Relaxed structures: Imm2 Cu2GeTe3(010) on Pnma P2O5(100)

4 cells of Cu2GeTe3(010) on 3 of P2O5(100), with [100] along [011]; the film is strained by +3.2% and +0.0% in the plane and −1.2% along its normal. The learned potential PET-MAD placed the film on the substrate, for up to three pairs of terminations. DFT then relaxed up to 6 Å on each side of the interface, with the rest of the substrate held and the rest of the film rigid, and the same atoms of each slab alone.

The interface (16 Cu, 8 Ge, 120 O, 48 P and 24 Te atoms), relaxed in r2SCAN+rVV10:
216
Lattice="4.8876 7.0947 0 -9.7751 7.0947 0 0 0 46.08" pbc="T T F"
O -6.124 6.561 7.139
O -1.236 6.561 7.139
O 3.651 6.561 7.139
P -6.109 5.934 8.432
P -1.222 5.934 8.432
P 3.666 5.934 8.432
O -4.882 4.971 8.714
O -2.437 4.96 8.731
O 0.006 4.971 8.714
O 2.451 4.96 8.731
O -4.882 12.065 8.714
O -2.437 12.054 8.731
O -1.222 2.228 8.839
O -6.11 9.322 8.839
O -1.222 9.322 8.839
P -3.665 4.912 9.722
P 1.223 4.912 9.722
O -6.108 6.874 9.717
O -1.22 6.874 9.717
O 3.667 6.874 9.717
P -3.665 12.006 9.722
P -1.223 1.339 9.975
P -6.11 8.434 9.975
P -1.223 8.434 9.975
O -3.67 3.374 10.073
O 1.217 3.374 10.073
O -3.67 10.468 10.073
O -3.668 5.878 10.796
O 1.219 5.878 10.796
O -3.668 12.973 10.796
O 0.008 1.429 10.965
O -7.342 8.523 10.964
O -4.88 8.523 10.965
O -2.454 8.523 10.964
O 0.008 8.523 10.965
O 2.433 8.523 10.964
P 1.22 2.371 11.283
P -3.667 9.466 11.283
P 1.22 9.466 11.283
O -1.222 4.155 11.634
O -6.11 11.25 11.634
O -1.222 11.25 11.634
O -3.667 2.894 12.64
O 1.221 2.894 12.64
O -3.667 9.989 12.64
P -6.109 4.648 13.002
P -1.221 4.648 13.002
P -6.109 11.743 13.002
O -7.324 5.58 13.35
O -4.895 5.58 13.35
O -2.436 5.58 13.35
O -0.007 5.58 13.35
O 2.451 5.58 13.35
O -4.895 12.675 13.35
O -1.222 1.127 13.433
O -6.109 8.222 13.433
O -1.222 8.222 13.433
O -1.222 3.616 14.181
O -6.109 10.711 14.181
O -1.222 10.711 14.181
P -3.666 5.626 14.33
P 1.222 5.626 14.33
P -3.666 12.721 14.33
P -1.222 2.079 14.514
P -6.109 9.174 14.514
P -1.222 9.174 14.514
O -8.553 7.163 14.663
O -3.666 7.163 14.663
O 1.222 7.163 14.663
O -3.666 4.675 15.411
O 1.222 4.675 15.411
O -3.666 11.77 15.411
O -2.451 2.033 15.494
O 0.007 2.033 15.494
O -7.338 9.127 15.494
O -4.88 9.127 15.494
O -2.451 9.127 15.494
O 0.007 9.127 15.494
P -8.553 8.202 15.835
P -3.666 8.202 15.835
P 1.222 8.202 15.835
O -6.109 6.475 16.163
O -1.222 6.475 16.163
O 3.666 6.475 16.163
O -8.553 7.714 17.204
O -3.666 7.714 17.204
O 1.222 7.714 17.204
P -6.109 5.988 17.533
P -1.222 5.988 17.533
P 3.666 5.988 17.533
O -4.895 5.062 17.873
O -2.437 5.062 17.873
O -0.007 5.062 17.873
O 2.451 5.062 17.873
O -4.895 12.157 17.873
O -2.436 12.157 17.873
O -1.222 2.42 17.956
O -6.109 9.515 17.956
O -1.222 9.515 17.956
O -6.109 7.026 18.704
O -1.222 7.026 18.704
O 3.666 7.026 18.704
P -3.666 5.016 18.853
P 1.222 5.016 18.853
P -3.666 12.111 18.853
P -1.222 1.468 19.037
P -6.109 8.563 19.037
P -1.222 8.563 19.037
O -3.666 3.479 19.186
O 1.222 3.479 19.186
O -3.666 10.574 19.186
O -3.666 5.967 19.934
O 1.222 5.967 19.934
O -3.666 13.062 19.934
O 0.007 1.515 20.017
O -7.338 8.61 20.017
O -4.88 8.61 20.017
O -2.451 8.61 20.017
O 0.007 8.61 20.017
O 2.437 8.61 20.017
P 1.222 2.446 20.367
P -3.666 9.54 20.363
P 1.222 9.541 20.368
O -1.195 11.248 20.685
O -6.153 11.305 20.658
O -1.202 4.146 20.763
O -3.666 2.937 21.739
O 1.226 2.933 21.738
O -3.668 10.043 21.729
P -6.1 4.686 22.04
P -6.132 11.825 22.018
P -1.211 4.676 22.119
O -7.315 5.637 22.316
O -4.907 12.759 22.3
O -4.895 5.634 22.376
O -2.43 5.619 22.408
O -0.012 5.638 22.44
O 2.444 5.677 22.381
O -6.086 8.307 22.504
O -1.253 1.202 22.592
O -1.207 8.288 22.558
O -6.114 10.819 23.219
O -1.208 3.687 23.347
O -1.242 10.795 23.261
P -3.672 12.846 23.281
P -3.674 5.738 23.376
P 1.237 5.731 23.406
O -8.548 7.322 23.487
O -3.666 7.305 23.595
P -6.097 9.285 23.568
P -1.214 9.261 23.627
P -1.222 2.143 23.688
O 1.225 7.286 23.694
O -3.692 11.972 24.429
O 1.273 4.818 24.522
O -3.689 4.867 24.527
O -7.328 9.219 24.554
O -2.428 9.191 24.633
O 0.019 9.244 24.608
O -4.869 9.261 24.553
O 0.011 2.034 24.674
O -2.427 2.086 24.707
P -8.497 8.187 24.821
P -3.686 8.259 24.874
P 1.201 8.249 24.964
O -8.381 7.422 26.035
O -3.764 7.618 26.157
O 1.128 7.645 26.267
Te 3.285 5.364 28.349
Te -4.079 5.307 28.39
Te -1.578 8.883 28.419
Te 0.753 1.895 28.503
Cu -1.972 6.489 29.024
Cu -4.4 13.649 29.029
Cu 0.531 10.029 29.077
Cu -6.841 10.087 29.05
Te -0.394 5.385 30.605
Ge -5.134 6.123 30.591
Ge 2.22 6.144 30.574
Te -5.28 8.875 30.563
Te 2.065 8.882 30.635
Ge -2.7 9.709 30.587
Te -2.846 12.455 30.569
Ge -0.271 2.666 30.704
Cu -6.47 9.812 32.641
Cu -1.604 6.292 32.672
Cu 0.828 9.825 32.677
Cu -4.046 13.358 32.655
Te 0.949 1.736 32.801
Te -3.953 5.291 32.771
Te 3.376 5.28 32.758
Te -1.529 8.854 32.766
Te -0.293 5.29 34.639
Te -5.18 8.837 34.639
Te 2.151 8.837 34.639
Te -2.737 12.384 34.639
Cu -0.382 2.727 34.745
Cu -5.269 6.274 34.745
Cu 2.062 6.274 34.745
Cu -2.825 9.822 34.745
Te 0.866 1.778 36.786
Te -4.022 5.325 36.786
Te 3.309 5.325 36.786
Ge -1.459 6.149 36.812
Te -1.578 8.873 36.786
Ge -6.347 9.697 36.812
Ge 0.984 9.697 36.812
Ge -3.903 13.244 36.812
Cu -0.725 2.978 38.298
Cu -5.613 6.526 38.298
Cu 1.719 6.526 38.298
Cu -3.169 10.073 38.298
Te -0.401 5.367 39.016
Te -5.289 8.915 39.016
Te 2.043 8.915 39.016
Te -2.845 12.462 39.016

The strained slab of Imm2 Cu2GeTe3(010) alone (16 Cu, 8 Ge and 24 Te atoms), relaxed in r2SCAN+rVV10:
48
Lattice="4.8876 7.0947 0 -9.7751 7.0947 0 0 0 24" pbc="T T F"
Te 0.817 1.806 6.693
Te -4.071 5.354 6.693
Te 3.26 5.353 6.693
Te -1.627 8.9 6.693
Cu -1.956 6.512 7.364
Cu -6.843 10.06 7.364
Cu 0.488 10.06 7.363
Cu -4.4 13.607 7.364
Ge -0.248 2.593 8.899
Te -0.397 5.338 8.906
Ge -5.135 6.14 8.899
Ge 2.196 6.14 8.899
Te -5.285 8.886 8.906
Te 2.046 8.886 8.905
Ge -2.691 9.687 8.899
Te -2.841 12.433 8.906
Cu -1.611 6.268 10.972
Cu -6.499 9.815 10.972
Cu 0.833 9.814 10.971
Cu -4.055 13.362 10.972
Te 0.923 1.734 11.074
Te -3.964 5.282 11.074
Te 3.367 5.282 11.074
Te -1.52 8.829 11.074
Te -0.302 5.282 12.945
Te -5.189 8.829 12.945
Te 2.142 8.829 12.945
Te -2.746 12.377 12.945
Cu -0.39 2.719 13.051
Cu -5.278 6.266 13.051
Cu 2.053 6.267 13.051
Cu -2.834 9.814 13.051
Te 0.857 1.77 15.092
Te -4.031 5.317 15.092
Te 3.3 5.317 15.092
Ge -1.468 6.142 15.118
Te -1.587 8.865 15.092
Ge -6.356 9.689 15.118
Ge 0.976 9.689 15.118
Ge -3.912 13.236 15.118
Cu -0.734 2.971 16.604
Cu -5.622 6.518 16.604
Cu 1.71 6.518 16.604
Cu -3.178 10.065 16.604
Te -0.41 5.359 17.322
Te -5.298 8.907 17.322
Te 2.034 8.907 17.322
Te -2.854 12.454 17.322
